Relaxed crystal structures

Sr2YSbO6 (P21/c), relaxed in PBE:
{"group": "P2_1/n", "cell": {"a": 5.855, "b": 5.922, "c": 8.316, "beta": 89.78}, "sites": [["Sr", "4e", 0.9916, 0.5348, 0.2497], ["Y", "2d", 0, 0, 0.5], ["Sb", "2a", 0, 0, 0], ["O", "4e", 0.0785, 0.9773, 0.2359], ["O", "4e", 0.2734, 0.2002, 0.9597], ["O", "4e", 0.197, 0.7257, 0.9569]]}

Ca2ScSbO6 (P21/c), relaxed in PBE:
{"group": "P2_1/n", "cell": {"a": 5.54, "b": 5.696, "c": 7.931, "beta": 90}, "sites": [["Ca", "4e", 0.9872, 0.5498, 0.2503], ["Sc", "2d", 0, 0, 0.5], ["Sb", "2a", 0, 0, 0], ["O", "4e", 0.0981, 0.9653, 0.2433], ["O", "4e", 0.2919, 0.1981, 0.9497], ["O", "4e", 0.1943, 0.71, 0.947]]}

Ba2LaSbO6 (C2/m), relaxed in PBE:
{"group": "C2/m", "cell": {"a": 10.62, "b": 6.141, "c": 6.194, "beta": 125.16}, "sites": [["Ba", "4i", 0.2478, 0, 0.7424], ["La", "2a", 0, 0, 0], ["Sb", "2d", 0, 0.5, 0.5], ["O", "4i", 0.271, 0, 0.2079], ["O", "8j", 0.0342, 0.2673, 0.3062]]}

LiLa2SbO6 (P21/c), relaxed in PBE:
{"group": "P2_1/n", "cell": {"a": 5.658, "b": 5.841, "c": 8.057, "beta": 90.39}, "sites": [["La", "4e", 0.9866, 0.5523, 0.2512], ["Li", "2d", 0, 0, 0.5], ["Sb", "2a", 0, 0, 0], ["O", "4e", 0.0974, 0.9664, 0.2397], ["O", "4e", 0.2864, 0.192, 0.952], ["O", "4e", 0.1889, 0.7162, 0.9454]]}

NaLa2SbO6 (P21/c), relaxed in PBE:
{"group": "P2_1/n", "cell": {"a": 5.74, "b": 6.031, "c": 8.283, "beta": 90.74}, "sites": [["La", "4e", 0.9814, 0.558, 0.2531], ["Na", "2d", 0, 0, 0.5], ["Sb", "2a", 0, 0, 0], ["O", "4e", 0.12, 0.9452, 0.2271], ["O", "4e", 0.2853, 0.1766, 0.9469], ["O", "4e", 0.1689, 0.7218, 0.9279]]}

LaZrSbO6 (P312), relaxed in PBE:
{"group": "P312", "cell": {"a": 5.456, "c": 5.181}, "sites": [["La", "1a", 0, 0, 0], ["Zr", "1d", "1/3", "2/3", 0.5], ["Sb", "1f", "2/3", "1/3", 0.5], ["O", "6l", 0.3725, 0.0132, 0.2837]]}

LiY2SbO6 (P21/c), relaxed in PBE:
{"group": "P2_1/n", "cell": {"a": 5.387, "b": 5.668, "c": 8.062, "beta": 92.28}, "sites": [["Y", "4e", 0.9692, 0.5648, 0.2572], ["Li", "2d", 0, 0, 0.5], ["Sb", "2a", 0, 0, 0], ["O", "4e", 0.1371, 0.936, 0.2306], ["O", "4e", 0.2962, 0.1925, 0.9424], ["O", "4e", 0.1847, 0.7134, 0.9188]]}

Ca2YSbO6 (P21/c), relaxed in PBE:
{"group": "P2_1/n", "cell": {"a": 5.646, "b": 5.849, "c": 8.136, "beta": 89.8}, "sites": [["Ca", "4e", 0.9855, 0.5514, 0.2515], ["Y", "2d", 0, 0, 0.5], ["Sb", "2a", 0, 0, 0], ["O", "4e", 0.1118, 0.9519, 0.2341], ["O", "4e", 0.2885, 0.1866, 0.9451], ["O", "4e", 0.1805, 0.714, 0.9365]]}

Ca2LuSbO6 (P21/c), relaxed in PBE:
{"group": "P2_1/n", "cell": {"a": 5.618, "b": 5.806, "c": 8.078, "beta": 89.84}, "sites": [["Ca", "4e", 0.9859, 0.5512, 0.2508], ["Lu", "2d", 0, 0, 0.5], ["Sb", "2a", 0, 0, 0], ["O", "4e", 0.1081, 0.9562, 0.2368], ["O", "4e", 0.2895, 0.1896, 0.9459], ["O", "4e", 0.1843, 0.7127, 0.9397]]}
